Relaxed crystal structures

InAlSiSe4 (I-4), relaxed in r2SCAN:
{"group": "I-4", "cell": {"a": 6.837, "c": 8.453}, "sites": [["Si", "2a", 0, 0, 0], ["In", "2b", 0, 0, 0.5], ["Al", "2c", 0, 0.5, 0.25], ["Se", "8g", 0.1754, 0.2213, 0.1457]]}

In2SiS4 (I-4), relaxed in r2SCAN:
{"group": "I-4", "cell": {"a": 6.673, "c": 8.142}, "sites": [["Si", "2a", 0, 0, 0], ["In", "2b", 0, 0, 0.5], ["In", "2c", 0, 0.5, 0.25], ["S", "8g", 0.181, 0.1993, 0.1418]]}

RbInSiSe4 (I-4), relaxed in r2SCAN:
{"group": "I-4", "cell": {"a": 7.123, "c": 8.705}, "sites": [["Si", "2a", 0, 0, 0], ["Rb", "2b", 0, 0, 0.5], ["In", "2c", 0, 0.5, 0.25], ["Se", "8g", 0.1765, 0.2022, 0.1432]]}

InAlSiS4 (I-4), relaxed in r2SCAN:
{"group": "I-4", "cell": {"a": 7.933, "c": 5.699}, "sites": [["Si", "2a", 0, 0, 0], ["Al", "2b", 0, 0, 0.5], ["In", "2c", 0, 0.5, 0.25], ["S", "8g", 0.1683, 0.1263, 0.2338]]}

InAlSiSe4 (I-4), relaxed in r2SCAN:
{"group": "I-4", "cell": {"a": 8.204, "c": 5.988}, "sites": [["Si", "2a", 0, 0, 0], ["Al", "2b", 0, 0, 0.5], ["In", "2c", 0, 0.5, 0.25], ["Se", "8g", 0.1759, 0.1308, 0.2358]]}

InGaSiS4 (I-4), relaxed in r2SCAN:
{"group": "I-4", "cell": {"a": 7.903, "c": 5.773}, "sites": [["Si", "2a", 0, 0, 0], ["Ga", "2b", 0, 0, 0.5], ["In", "2c", 0, 0.5, 0.25], ["S", "8g", 0.1697, 0.1266, 0.2311]]}

InGaSiS4 (I222), relaxed in r2SCAN:
{"group": "I222", "cell": {"a": 7.855, "b": 7.898, "c": 5.824}, "sites": [["Si", "2a", 0, 0, 0], ["Ga", "2c", 0, 0, 0.5], ["In", "2d", 0, 0.5, 0], ["S", "8k", 0.1499, 0.1492, 0.2314]]}
